Relaxed point defects in LiCs2Ge3Sb (P213)

Each is one defect in a periodic cell, named by the atoms that it adds and removes. Nearby atoms may have rearranged, and its site needn't be the most stable one. Unless it was free, the lattice is the bulk crystal's, which may come from another functional.

One interstitial Ge atom (Cs16Ge25Li8Sb8, charge -2), loosely relaxed in r2SCAN:
57
Lattice="9.817 9.817 0 9.817 0 -9.817 0 9.817 -9.817" pbc="T T T"
Ge 18.614 18.644 -18.889
Sb 10.733 10.674 -18.697
Ge 15.351 15.776 -18.673
Ge 13.627 13.935 -18.648
Li 16.993 17.312 -17.32
Li 12.357 12.283 -17.041
Ge 15.558 18.957 -15.85
Ge 13.946 10.661 -15.724
Sb 18.708 15.782 -15.678
Ge 10.731 13.715 -15.546
Cs 14.534 14.901 -14.852
Cs 9.803 9.812 -14.368
Sb 13.607 18.889 -13.982
Ge 15.761 10.647 -13.947
Ge 5.906 10.743 -13.896
Sb 13.829 8.788 -13.776
Ge 8.989 13.676 -13.715
Ge 18.769 13.873 -13.742
Ge 10.753 15.473 -13.716
Ge 10.592 5.959 -13.554
Cs 6.943 7.25 -12.581
Li 17.209 12.207 -12.439
Cs 12.617 12.374 -12.434
Li 7.352 12.117 -12.332
Li 12.196 17.096 -12.246
Li 11.653 7.561 -11.725
Ge 8.518 10.344 -10.923
Ge 18.678 10.652 -10.845
Ge 10.633 18.622 -10.815
Ge 13.569 5.884 -10.668
Ge 10.985 9.871 -10.694
Sb 5.74 13.819 -10.712
Sb 15.676 13.796 -10.692
Ge 13.783 15.763 -10.654
Ge 9.246 8.022 -10.178
Cs 9.735 4.577 -9.837
Cs 5.101 9.797 -9.79
Cs 14.646 9.849 -9.834
Cs 9.935 13.924 -9.77
Ge 5.868 6.057 -8.95
Ge 13.844 14.113 -8.751
Ge 8.871 9.892 -8.464
Sb 11.421 10.769 -8.185
Li 7.714 7.622 -7.885
Cs 12.038 7.231 -7.38
Cs 7.385 2.449 -7.273
Cs 2.424 7.395 -7.336
Cs 7.134 12.593 -7.08
Li 12.475 12.839 -7.089
Ge 5.976 8.874 -5.942
Ge 13.968 11.109 -5.895
Sb 8.802 5.83 -5.782
Ge 10.891 13.997 -5.534
Cs 9.762 9.963 -4.914
Cs 4.925 5.019 -4.843
Cs 2.464 2.445 -2.399
Cs 7.416 7.276 -2.31

One interstitial Ge atom (Cs16Ge25Li8Sb8, charge -4), relaxed in r2SCAN:
57
Lattice="9.817 9.817 0 9.817 0 -9.817 0 9.817 -9.817" pbc="T T T"
Ge 18.571 18.62 -18.861
Ge 13.587 13.923 -18.8
Sb 10.841 10.515 -18.743
Ge 15.336 15.728 -18.75
Li 16.934 17.166 -17.31
Li 12.447 12.355 -17.079
Ge 13.838 10.652 -15.705
Sb 18.707 15.577 -15.732
Ge 15.735 18.797 -15.621
Ge 10.755 13.694 -15.526
Cs 9.769 9.893 -14.934
Cs 14.832 14.628 -14.646
Ge 15.747 10.699 -14.023
Ge 18.814 13.54 -13.923
Ge 10.756 5.495 -13.783
Ge 6.018 10.779 -13.823
Ge 8.988 13.625 -13.701
Ge 10.741 15.434 -13.687
Sb 13.517 9.068 -13.564
Sb 13.934 18.709 -13.614
Li 12.128 6.966 -12.518
Li 17.226 12.088 -12.48
Cs 7.844 7.326 -12.165
Li 12.21 16.98 -12.161
Li 7.598 12.045 -12.046
Cs 12.373 12.536 -12.04
Ge 11.239 9.214 -11.937
Ge 9.369 10.525 -10.974
Ge 10.52 18.478 -10.858
Ge 18.704 10.609 -10.829
Sb 5.81 13.748 -10.785
Sb 15.777 13.818 -10.725
Ge 13.882 15.763 -10.523
Ge 13.186 6.166 -10.385
Ge 11.048 7.525 -10.176
Cs 9.527 14.773 -9.858
Cs 5.247 9.795 -9.74
Cs 14.177 9.753 -9.666
Cs 9.759 4.459 -9.623
Ge 9.332 8.918 -8.944
Ge 5.972 5.946 -8.827
Ge 13.987 13.991 -8.708
Sb 10.371 11.396 -8.611
Li 7.512 7.714 -7.582
Li 12.512 12.327 -7.355
Cs 7.33 2.366 -7.287
Cs 7.073 12.428 -7.343
Cs 2.53 7.274 -7.118
Cs 12.321 7.263 -6.885
Ge 5.915 8.931 -5.974
Ge 10.8 13.623 -5.881
Sb 8.802 5.817 -5.744
Ge 13.928 10.797 -5.72
Cs 9.695 9.861 -5.113
Cs 4.879 4.956 -4.772
Cs 2.465 2.462 -2.375
Cs 6.996 7.448 -2.371

One interstitial Ge atom (Cs16Ge25Li8Sb8, charge +1, atomic moments summing to 0.5 μB), relaxed in r2SCAN:
57
Lattice="9.817 9.817 0 9.817 0 -9.817 0 9.817 -9.817" pbc="T T T"
Ge 18.56 18.702 -18.913
Sb 10.669 10.742 -18.706
Ge 13.741 13.964 -18.698
Ge 15.495 15.791 -18.729
Li 17.04 17.317 -17.301
Li 12.341 12.42 -17.147
Ge 13.911 10.902 -15.76
Ge 15.68 18.882 -15.721
Ge 10.836 13.801 -15.572
Sb 18.721 15.935 -15.546
Cs 9.824 9.943 -14.8
Cs 14.647 14.868 -14.513
Ge 5.886 10.881 -13.972
Ge 15.776 10.871 -14.028
Sb 13.914 8.959 -13.902
Ge 9.032 13.792 -13.798
Ge 10.795 15.575 -13.757
Sb 13.803 18.822 -13.772
Ge 18.787 13.939 -13.708
Ge 10.788 5.845 -13.639
Li 7.426 12.298 -12.465
Li 12.443 7.309 -12.362
Li 17.24 12.294 -12.405
Cs 12.357 12.306 -12.326
Cs 7.232 7.336 -12.167
Li 12.152 17.159 -12.23
Ge 10.788 8.859 -11.106
Ge 8.903 10.54 -10.975
Ge 18.637 10.701 -10.868
Ge 10.592 18.686 -10.826
Ge 13.738 5.871 -10.718
Sb 5.889 13.804 -10.717
Sb 15.596 13.792 -10.696
Ge 13.664 15.72 -10.67
Cs 9.882 4.668 -9.864
Cs 14.778 9.824 -9.831
Cs 4.624 9.905 -9.833
Cs 9.809 14.83 -9.79
Ge 9.551 8.148 -9.049
Ge 5.621 5.952 -8.86
Sb 10.704 10.62 -8.911
Ge 13.658 13.98 -8.831
Ge 8.003 10.063 -8.646
Li 7.285 7.472 -7.567
Cs 7.349 2.54 -7.321
Cs 2.451 7.433 -7.282
Li 12.295 12.488 -7.207
Cs 12.513 7.22 -7.116
Cs 7.102 12.939 -6.987
Ge 5.961 9.174 -6.088
Sb 8.924 5.908 -5.886
Ge 13.861 10.854 -5.918
Ge 10.736 13.931 -5.703
Cs 4.931 4.98 -4.938
Cs 9.783 9.94 -4.911
Cs 2.474 2.519 -2.467
Cs 7.37 7.359 -2.487

One interstitial Ge atom (Cs16Ge25Li8Sb8, charge +3, atomic moments summing to 0.4 μB), loosely relaxed in r2SCAN:
57
Lattice="9.817 9.817 0 9.817 0 -9.817 0 9.817 -9.817" pbc="T T T"
Ge 18.566 18.668 -18.841
Sb 10.704 10.732 -18.686
Ge 14.857 14.564 -18.144
Li 16.717 17.208 -17.388
Li 12.461 12.655 -17.235
Ge 13.934 10.851 -15.765
Ge 15.636 18.83 -15.606
Ge 10.806 13.722 -15.49
Sb 18.683 15.872 -15.529
Cs 9.728 9.986 -14.98
Cs 14.703 14.672 -14.432
Sb 13.816 8.862 -13.884
Ge 15.71 10.77 -13.94
Ge 5.881 10.86 -13.856
Ge 9.001 13.685 -13.698
Ge 18.712 13.912 -13.66
Ge 10.736 15.474 -13.651
Sb 13.808 18.829 -13.609
Ge 10.591 5.882 -13.36
Li 7.545 12.054 -12.316
Li 17.189 12.198 -12.337
Cs 12.327 12.262 -12.294
Li 13.199 6.49 -12.169
Cs 7.054 7.334 -12.192
Li 12.109 17.131 -12.206
Ge 10.874 8.164 -12.068
Ge 9.353 10.053 -11.059
Ge 18.636 10.661 -10.806
Ge 10.58 18.651 -10.771
Sb 15.487 13.85 -10.717
Ge 13.576 15.762 -10.608
Ge 11.926 7.565 -9.938
Ge 12.811 4.884 -9.758
Ge 14.712 6.78 -9.773
Cs 4.793 9.839 -9.768
Cs 14.952 10.245 -9.761
Cs 9.786 14.847 -9.843
Cs 9.326 4.6 -9.728
Ge 9.394 8.173 -9.359
Sb 11.164 10.199 -9.106
Ge 5.566 5.954 -8.837
Ge 13.59 13.987 -8.808
Li 7.31 7.364 -7.517
Cs 2.418 7.446 -7.298
Cs 7.336 2.441 -7.217
Li 12.306 12.392 -7.187
Cs 7.693 12.202 -7.047
Cs 12.372 7.211 -6.65
Ge 5.926 9.061 -5.999
Sb 8.868 5.789 -5.789
Ge 13.851 10.829 -5.789
Ge 10.878 14.087 -5.528
Cs 5.007 4.866 -5.168
Cs 9.865 9.725 -4.831
Cs 7.478 7.509 -2.584
Cs 2.235 2.287 -2.481
Sb 5.371 4.421 -1.23

One interstitial Ge atom (Cs16Ge25Li8Sb8, charge -1, atomic moments summing to 0.4 μB), relaxed in r2SCAN:
57
Lattice="9.817 9.817 0 9.817 0 -9.817 0 9.817 -9.817" pbc="T T T"
Ge 18.586 18.612 -18.899
Sb 10.721 10.62 -18.667
Ge 13.651 13.944 -18.645
Ge 15.376 15.782 -18.643
Li 17.002 17.296 -17.284
Li 12.365 12.275 -17.076
Ge 15.572 18.895 -15.781
Ge 13.973 10.705 -15.747
Ge 10.772 13.741 -15.574
Sb 18.747 15.791 -15.649
Cs 14.518 14.813 -14.861
Cs 9.804 9.797 -14.458
Ge 15.766 10.674 -13.963
Ge 5.875 10.778 -13.909
Sb 13.657 18.839 -13.872
Sb 13.82 8.825 -13.809
Ge 10.783 15.505 -13.751
Ge 9.029 13.697 -13.735
Ge 18.751 13.845 -13.747
Ge 10.633 5.864 -13.543
Cs 6.962 7.147 -12.557
Li 17.198 12.193 -12.425
Cs 12.489 12.389 -12.358
Li 7.411 12.142 -12.322
Li 12.205 17.069 -12.219
Li 11.836 7.431 -11.858
Ge 8.589 10.328 -10.856
Ge 11.038 9.629 -10.821
Ge 18.679 10.644 -10.827
Ge 10.617 18.601 -10.816
Sb 15.651 13.748 -10.679
Sb 5.78 13.849 -10.705
Ge 13.614 5.896 -10.647
Ge 13.787 15.737 -10.615
Ge 9.209 7.994 -10.092
Cs 9.755 4.549 -9.796
Cs 5.089 9.773 -9.775
Cs 14.673 9.87 -9.825
Cs 9.872 14.673 -9.8
Ge 5.864 5.965 -8.9
Ge 13.813 14.052 -8.74
Sb 11.088 11.111 -8.612
Ge 8.78 9.798 -8.353
Li 7.648 7.529 -7.798
Cs 12.069 7.483 -7.392
Cs 2.499 7.388 -7.276
Cs 7.373 2.441 -7.248
Cs 7.204 12.641 -7.143
Li 12.467 12.724 -7.079
Ge 5.974 8.889 -5.946
Ge 13.883 10.969 -5.895
Sb 8.83 5.836 -5.799
Ge 10.864 13.924 -5.553
Cs 9.806 10.007 -4.871
Cs 4.912 4.994 -4.842
Cs 7.347 7.339 -2.404
Cs 2.476 2.45 -2.344

One interstitial Ge atom (Cs16Ge25Li8Sb8, charge -3, atomic moments summing to 0.4 μB), relaxed in r2SCAN:
57
Lattice="9.817 9.817 0 9.817 0 -9.817 0 9.817 -9.817" pbc="T T T"
Ge 13.609 13.916 -18.757
Ge 15.321 15.763 -18.768
Ge 18.59 18.625 -18.841
Sb 10.821 10.565 -18.739
Li 16.951 17.179 -17.304
Li 12.414 12.358 -17.063
Ge 13.848 10.683 -15.694
Sb 18.731 15.604 -15.724
Ge 15.748 18.795 -15.616
Ge 10.744 13.705 -15.52
Cs 9.766 9.913 -14.953
Cs 14.829 14.675 -14.624
Ge 15.745 10.703 -13.994
Ge 18.788 13.514 -13.978
Ge 10.744 5.442 -13.767
Ge 6.02 10.777 -13.821
Ge 8.973 13.638 -13.698
Ge 10.724 15.452 -13.688
Sb 13.585 9.018 -13.619
Sb 13.941 18.698 -13.618
Li 12.119 6.95 -12.511
Li 17.231 12.106 -12.442
Cs 7.816 7.335 -12.176
Li 12.197 16.993 -12.166
Li 7.569 12.066 -12.062
Cs 12.381 12.506 -12.117
Ge 11.188 9.193 -11.953
Ge 9.342 10.561 -10.966
Ge 18.684 10.613 -10.815
Sb 5.783 13.792 -10.788
Ge 10.538 18.507 -10.84
Sb 15.767 13.822 -10.73
Ge 13.847 15.741 -10.542
Ge 13.218 6.079 -10.447
Ge 11.189 7.678 -10.088
Cs 9.579 14.72 -9.842
Cs 9.773 4.552 -9.655
Cs 5.23 9.777 -9.739
Cs 14.301 9.797 -9.69
Ge 9.225 8.901 -8.981
Ge 5.914 5.935 -8.823
Ge 13.95 13.96 -8.736
Sb 10.364 11.288 -8.577
Li 7.475 7.646 -7.542
Li 12.528 12.283 -7.351
Cs 7.32 2.397 -7.298
Cs 7.024 12.451 -7.33
Cs 2.525 7.277 -7.165
Cs 12.338 7.261 -6.832
Ge 5.918 8.949 -5.945
Ge 10.797 13.616 -5.906
Sb 8.798 5.817 -5.754
Ge 13.938 10.787 -5.715
Cs 9.702 9.836 -5.066
Cs 4.885 4.923 -4.792
Cs 2.474 2.422 -2.378
Cs 7.096 7.423 -2.382

One interstitial Sb atom (Cs16Ge24Li8Sb9, charge +1), loosely relaxed in r2SCAN:
57
Lattice="9.817 9.817 0 9.817 0 -9.817 0 9.817 -9.817" pbc="T T T"
Ge 13.721 13.373 -19.129
Ge 18.535 18.523 -18.805
Sb 10.667 10.659 -18.672
Sb 14.472 15.537 -17.808
Li 12.257 12.273 -17.162
Li 17.041 17.162 -17.146
Ge 15.555 18.745 -15.759
Ge 13.866 10.915 -15.683
Ge 10.98 13.914 -15.667
Sb 18.705 15.688 -15.517
Cs 9.787 9.824 -14.748
Cs 14.652 14.719 -14.252
Ge 5.904 10.755 -14
Ge 15.67 10.859 -13.92
Ge 9.157 13.654 -13.9
Sb 13.794 8.94 -13.838
Ge 10.736 15.596 -13.815
Sb 13.801 18.732 -13.716
Ge 10.801 5.682 -13.609
Ge 18.812 13.752 -13.64
Li 7.53 12.161 -12.648
Li 17.221 12.19 -12.27
Cs 7.346 7.354 -12.155
Li 12.125 7.403 -12.182
Cs 12.26 12.227 -12.195
Li 12.122 17.108 -12.192
Ge 8.716 10.726 -10.869
Sb 6.06 13.634 -10.847
Ge 13.859 5.816 -10.669
Ge 10.561 8.929 -10.745
Ge 18.548 10.555 -10.733
Ge 10.542 18.567 -10.742
Sb 15.638 13.771 -10.606
Ge 13.699 15.683 -10.601
Cs 10.015 14.751 -9.883
Cs 9.835 4.904 -9.762
Cs 4.835 9.685 -9.781
Cs 14.656 9.788 -9.754
Ge 6.538 16.035 -9.759
Ge 8.704 9.003 -9.023
Sb 10.586 10.924 -8.94
Ge 5.657 5.939 -8.784
Ge 13.714 13.96 -8.733
Li 7.249 7.512 -7.444
Cs 7.362 2.379 -7.321
Cs 2.397 7.352 -7.229
Cs 7.356 12.408 -7.229
Li 12.295 12.383 -7.239
Cs 11.754 7.861 -7.002
Sb 8.837 5.751 -5.951
Ge 5.84 9.119 -5.963
Ge 13.828 10.801 -5.85
Ge 10.79 13.762 -5.631
Cs 4.897 4.844 -4.923
Cs 9.665 10.099 -4.873
Cs 7.537 7.58 -2.89
Cs 2.305 2.244 -2.446

One interstitial Sb atom (Cs16Ge24Li8Sb9, charge +3), loosely relaxed in r2SCAN:
57
Lattice="9.817 9.817 0 9.817 0 -9.817 0 9.817 -9.817" pbc="T T T"
Ge 18.627 18.697 -18.819
Sb 10.759 10.768 -18.702
Ge 14.811 14.406 -18.165
Li 16.814 17.253 -17.365
Li 12.505 12.681 -17.271
Ge 13.969 10.881 -15.765
Ge 15.645 18.836 -15.615
Ge 10.833 13.709 -15.482
Sb 18.746 15.947 -15.446
Cs 9.743 10.024 -15.033
Cs 14.795 14.594 -14.405
Sb 13.86 8.874 -13.9
Ge 15.746 10.792 -13.94
Ge 5.854 10.905 -13.926
Ge 8.996 13.686 -13.732
Ge 18.76 13.998 -13.58
Ge 10.755 15.448 -13.621
Sb 13.823 18.845 -13.607
Ge 10.677 5.918 -13.24
Li 7.451 12.131 -12.361
Cs 12.373 12.241 -12.293
Li 17.237 12.208 -12.312
Cs 6.999 7.322 -12.205
Li 12.141 17.122 -12.197
Li 13.437 6.564 -12.123
Ge 10.754 8.233 -12.049
Ge 9.191 10.179 -11.305
Sb 5.535 14.075 -11.037
Ge 18.671 10.674 -10.799
Ge 10.624 18.666 -10.768
Sb 15.539 13.832 -10.681
Ge 13.607 15.732 -10.608
Ge 12.936 4.953 -9.952
Ge 15.008 6.621 -9.767
Sb 12.05 7.872 -9.802
Cs 4.862 9.91 -9.768
Cs 9.785 14.852 -9.844
Cs 9.413 4.692 -9.674
Cs 14.943 10.227 -9.696
Ge 9.267 8.362 -9.42
Sb 10.638 10.631 -9.144
Ge 5.586 5.962 -8.825
Ge 13.629 13.982 -8.788
Li 7.317 7.383 -7.511
Cs 2.464 7.488 -7.328
Cs 7.359 2.463 -7.238
Li 12.298 12.43 -7.183
Cs 7.69 12.323 -6.972
Cs 12.51 7.06 -6.555
Ge 5.964 9.101 -6.01
Sb 8.934 5.824 -5.799
Ge 13.807 10.786 -5.841
Ge 1.123 4.367 -5.459
Cs 5.046 4.878 -5.147
Cs 9.916 9.727 -4.889
Cs 7.539 7.545 -2.611
Cs 2.275 2.283 -2.487

One interstitial Sb atom (Cs16Ge24Li8Sb9, charge -1), loosely relaxed in r2SCAN:
57
Lattice="9.817 9.817 0 9.817 0 -9.817 0 9.817 -9.817" pbc="T T T"
Ge 13.502 13.861 -18.806
Sb 10.76 10.82 -18.731
Ge 18.413 18.685 -18.719
Ge 15.809 14.798 -18.164
Li 12.269 12.375 -17.157
Li 17.073 17.23 -16.977
Ge 13.83 10.928 -15.704
Ge 10.798 13.794 -15.604
Ge 15.596 18.764 -15.605
Sb 18.732 15.582 -15.546
Cs 9.787 9.86 -14.79
Cs 14.667 14.731 -14.658
Ge 5.892 10.825 -13.878
Ge 15.621 10.855 -13.922
Ge 8.935 13.863 -13.869
Ge 10.722 15.652 -13.895
Sb 13.7 8.985 -13.822
Ge 10.845 5.64 -13.653
Ge 18.92 13.64 -13.69
Sb 13.797 18.789 -13.59
Li 7.493 12.212 -12.436
Li 17.259 12.181 -12.343
Li 12.277 7.213 -12.171
Cs 7.361 7.422 -12.243
Cs 12.036 12.501 -12.242
Li 11.981 17.174 -12.175
Ge 8.856 10.64 -10.855
Ge 14.011 5.778 -10.778
Ge 10.674 8.822 -10.846
Sb 15.652 14.018 -10.762
Ge 18.516 10.675 -10.655
Sb 5.753 13.354 -10.663
Ge 10.433 18.614 -10.662
Ge 13.556 15.759 -10.643
Cs 14.43 10.469 -10.123
Cs 9.844 4.867 -9.839
Cs 9.446 14.91 -9.835
Cs 4.755 9.796 -9.705
Sb 15.795 7.402 -9.456
Ge 8.858 8.819 -9.085
Ge 5.547 6.092 -8.862
Sb 10.746 10.721 -8.927
Ge 13.742 13.995 -8.829
Li 7.189 7.57 -7.497
Cs 12.477 7.399 -7.431
Cs 7.319 2.388 -7.321
Cs 2.317 7.386 -7.286
Li 12.376 12.366 -7.296
Cs 7.626 11.992 -7.124
Sb 8.876 5.859 -6.05
Ge 5.758 9.082 -5.931
Ge 13.858 10.778 -5.801
Ge 10.886 13.722 -5.678
Cs 10.01 9.78 -4.903
Cs 4.911 4.877 -4.814
Cs 7.465 7.562 -2.837
Cs 2.402 2.383 -2.381

One interstitial Sb atom (Cs16Ge24Li8Sb9, charge -3), loosely relaxed in r2SCAN:
57
Lattice="9.817 9.817 0 9.817 0 -9.817 0 9.817 -9.817" pbc="T T T"
Ge 13.55 13.946 -18.85
Sb 10.759 10.754 -18.693
Ge 18.244 18.559 -18.749
Ge 15.937 14.732 -18.301
Li 12.299 12.417 -17.262
Li 17.061 17.212 -16.945
Ge 13.893 11.03 -15.73
Ge 15.661 18.81 -15.675
Ge 10.829 13.799 -15.62
Sb 18.616 15.574 -15.611
Cs 9.769 9.78 -14.78
Cs 14.779 14.731 -14.734
Ge 5.89 10.825 -13.87
Ge 15.668 10.945 -13.923
Ge 8.976 13.876 -13.871
Ge 10.76 15.67 -13.916
Sb 13.676 9.119 -13.821
Sb 13.856 18.712 -13.651
Ge 18.942 13.763 -13.633
Ge 11.157 5.426 -13.326
Li 7.493 12.244 -12.433
Cs 7.486 7.37 -12.308
Li 12.225 7.35 -12.27
Li 17.353 12.192 -12.342
Cs 12.069 12.51 -12.226
Li 11.969 17.213 -12.159
Ge 13.81 5.743 -10.972
Ge 10.676 8.868 -10.886
Sb 5.546 13.345 -10.911
Ge 8.847 10.67 -10.837
Sb 15.633 14.035 -10.741
Ge 18.481 10.644 -10.584
Ge 13.521 15.769 -10.607
Ge 10.359 18.556 -10.613
Cs 14.479 10.451 -10.068
Cs 9.957 4.861 -9.882
Cs 4.767 9.819 -9.72
Cs 9.45 14.879 -9.743
Sb 15.752 7.337 -9.434
Ge 8.872 8.811 -9.106
Sb 10.742 10.736 -8.902
Ge 5.497 6.093 -8.816
Ge 13.706 13.981 -8.813
Li 7.173 7.586 -7.499
Cs 12.508 7.407 -7.448
Cs 7.367 2.399 -7.292
Cs 2.265 7.372 -7.167
Li 12.297 12.384 -7.202
Cs 7.719 12.064 -7.042
Sb 8.898 5.866 -6.063
Ge 5.768 9.138 -5.915
Ge 13.868 10.769 -5.805
Ge 10.891 13.862 -5.613
Cs 9.972 9.787 -4.877
Cs 4.786 4.861 -4.79
Cs 7.377 7.489 -2.826
Cs 2.259 2.117 -2.39

One interstitial Sb atom (Cs16Ge24Li8Sb9, charge +2, atomic moments summing to 0.5 μB), loosely relaxed in r2SCAN:
57
Lattice="9.817 9.817 0 9.817 0 -9.817 0 9.817 -9.817" pbc="T T T"
Ge 18.624 18.696 -18.808
Sb 10.768 10.764 -18.687
Ge 14.987 14.526 -18.072
Li 16.693 17.126 -17.451
Li 12.562 12.785 -17.32
Ge 13.881 10.856 -15.658
Ge 15.659 18.822 -15.653
Ge 10.848 13.739 -15.515
Sb 18.721 15.84 -15.531
Cs 9.615 10.04 -15.077
Cs 14.764 14.64 -14.399
Ge 15.739 10.827 -13.902
Ge 5.91 10.87 -13.93
Sb 13.864 8.882 -13.72
Ge 9.03 13.696 -13.742
Ge 18.736 13.845 -13.697
Ge 10.779 15.477 -13.652
Sb 13.856 18.825 -13.626
Ge 10.621 5.837 -13.351
Ge 11.096 8.326 -12.523
Li 7.576 12.049 -12.336
Li 17.239 12.21 -12.298
Cs 7.118 7.31 -12.226
Cs 12.334 12.315 -12.236
Li 12.152 17.132 -12.187
Li 13.217 6.376 -12.056
Ge 9.276 10.053 -11.318
Sb 5.626 13.97 -10.889
Ge 18.676 10.679 -10.783
Ge 10.624 18.667 -10.756
Sb 15.557 13.874 -10.662
Ge 13.621 15.773 -10.559
Ge 14.874 6.628 -9.857
Sb 11.803 8.049 -9.937
Ge 13.019 4.825 -9.808
Cs 4.877 9.877 -9.768
Cs 9.789 14.853 -9.813
Cs 9.457 4.784 -9.729
Cs 14.898 10.216 -9.689
Ge 9.122 8.575 -9.249
Sb 10.667 10.722 -9.094
Ge 5.61 5.992 -8.786
Ge 13.66 14.008 -8.748
Li 7.33 7.448 -7.466
Cs 7.353 2.522 -7.285
Cs 2.447 7.479 -7.216
Li 12.286 12.404 -7.204
Cs 7.665 12.218 -7.052
Cs 12.465 7.16 -6.677
Ge 5.889 9.095 -5.949
Sb 8.924 5.839 -5.797
Ge 13.844 10.803 -5.827
Ge 10.92 14.053 -5.516
Cs 5.058 4.844 -5.058
Cs 9.908 9.764 -4.874
Cs 7.537 7.515 -2.569
Cs 2.287 2.283 -2.472

One interstitial Sb atom (Cs16Ge24Li8Sb9, charge -2, atomic moments summing to 0.3 μB), loosely relaxed in r2SCAN:
57
Lattice="9.817 9.817 0 9.817 0 -9.817 0 9.817 -9.817" pbc="T T T"
Ge 13.502 13.893 -18.806
Sb 10.781 10.835 -18.748
Ge 18.396 18.633 -18.712
Ge 15.834 14.812 -18.174
Li 12.283 12.394 -17.164
Li 17.093 17.225 -16.963
Ge 13.815 10.933 -15.693
Ge 10.789 13.777 -15.587
Ge 15.628 18.79 -15.645
Sb 18.688 15.603 -15.544
Cs 9.803 9.813 -14.791
Cs 14.719 14.709 -14.667
Ge 5.888 10.842 -13.891
Ge 15.615 10.894 -13.911
Ge 10.745 15.66 -13.901
Sb 13.69 8.997 -13.799
Ge 8.937 13.889 -13.84
Ge 18.912 13.658 -13.687
Ge 10.919 5.589 -13.592
Sb 13.804 18.785 -13.642
Li 7.483 12.217 -12.429
Cs 7.369 7.42 -12.267
Li 17.28 12.174 -12.345
Li 12.266 7.191 -12.19
Cs 12.048 12.497 -12.235
Li 11.995 17.196 -12.183
Ge 10.663 8.815 -10.869
Ge 8.845 10.63 -10.851
Ge 14.012 5.732 -10.841
Sb 15.651 14.019 -10.752
Sb 5.71 13.294 -10.668
Ge 18.501 10.654 -10.624
Ge 13.558 15.769 -10.634
Ge 10.431 18.608 -10.648
Cs 14.434 10.476 -10.111
Cs 9.887 4.867 -9.874
Cs 9.41 14.902 -9.8
Cs 4.71 9.772 -9.708
Sb 15.822 7.399 -9.457
Ge 8.863 8.802 -9.083
Sb 10.743 10.709 -8.929
Ge 5.538 6.093 -8.84
Ge 13.73 13.997 -8.827
Cs 12.521 7.393 -7.456
Li 7.182 7.577 -7.485
Cs 7.355 2.393 -7.315
Li 12.345 12.381 -7.288
Cs 2.285 7.379 -7.241
Cs 7.619 12.025 -7.124
Sb 8.886 5.862 -6.048
Ge 5.755 9.104 -5.911
Ge 13.876 10.791 -5.837
Ge 10.855 13.76 -5.692
Cs 10.002 9.82 -4.906
Cs 4.859 4.881 -4.777
Cs 7.466 7.578 -2.843
Cs 2.367 2.35 -2.416

Cs in place of one Ge atom (Cs17Ge23Li8Sb8, charge +1), loosely relaxed in r2SCAN:
56
Lattice="9.817 9.817 0 9.817 0 -9.817 0 9.817 -9.817" pbc="T T T"
Sb 10.877 10.452 -18.808
Ge 13.721 13.876 -18.67
Ge 15.488 15.691 -18.712
Ge 18.258 19.156 -18.595
Li 17.018 17.258 -17.284
Li 12.187 12.247 -17.216
Ge 13.887 10.838 -15.708
Sb 18.673 15.635 -15.705
Ge 15.607 18.783 -15.675
Ge 10.701 13.658 -15.644
Cs 14.846 14.504 -15.073
Cs 9.753 9.9 -14.836
Ge 5.909 10.807 -13.945
Ge 15.706 10.822 -13.911
Sb 13.764 8.972 -13.772
Ge 18.766 13.703 -13.804
Ge 11.205 15.259 -13.797
Ge 10.71 5.68 -13.743
Ge 9.145 13.822 -13.636
Sb 13.758 18.816 -13.647
Li 13.372 16.199 -12.638
Li 7.497 12.216 -12.386
Cs 7.457 7.409 -12.324
Li 17.141 12.315 -12.303
Li 12.162 7.24 -12.248
Cs 12.258 12.118 -12.241
Cs 10.622 17.965 -11.746
Sb 15.28 14.201 -10.979
Ge 10.618 8.745 -10.808
Ge 8.861 10.604 -10.835
Sb 5.809 13.753 -10.764
Ge 13.672 5.835 -10.662
Ge 18.37 10.904 -10.486
Ge 13.438 16.063 -10.103
Cs 9.769 4.8 -9.736
Cs 4.967 9.816 -9.718
Cs 14.693 9.945 -9.736
Cs 9.852 14.458 -9.733
Ge 8.827 8.825 -9.025
Sb 10.788 10.664 -8.94
Ge 5.721 5.916 -8.767
Ge 13.749 13.949 -8.774
Cs 7.352 12.222 -7.451
Li 7.335 7.423 -7.372
Cs 12.339 7.357 -7.297
Li 12.326 12.35 -7.3
Cs 7.294 2.795 -7.109
Cs 2.412 7.395 -6.971
Ge 5.854 9.009 -5.867
Ge 13.854 10.795 -5.856
Ge 10.783 13.729 -5.737
Sb 9.103 6.053 -5.589
Cs 9.714 10.028 -5.2
Cs 4.799 4.897 -4.849
Cs 2.446 2.547 -2.353
Cs 6.985 7.34 -2.387
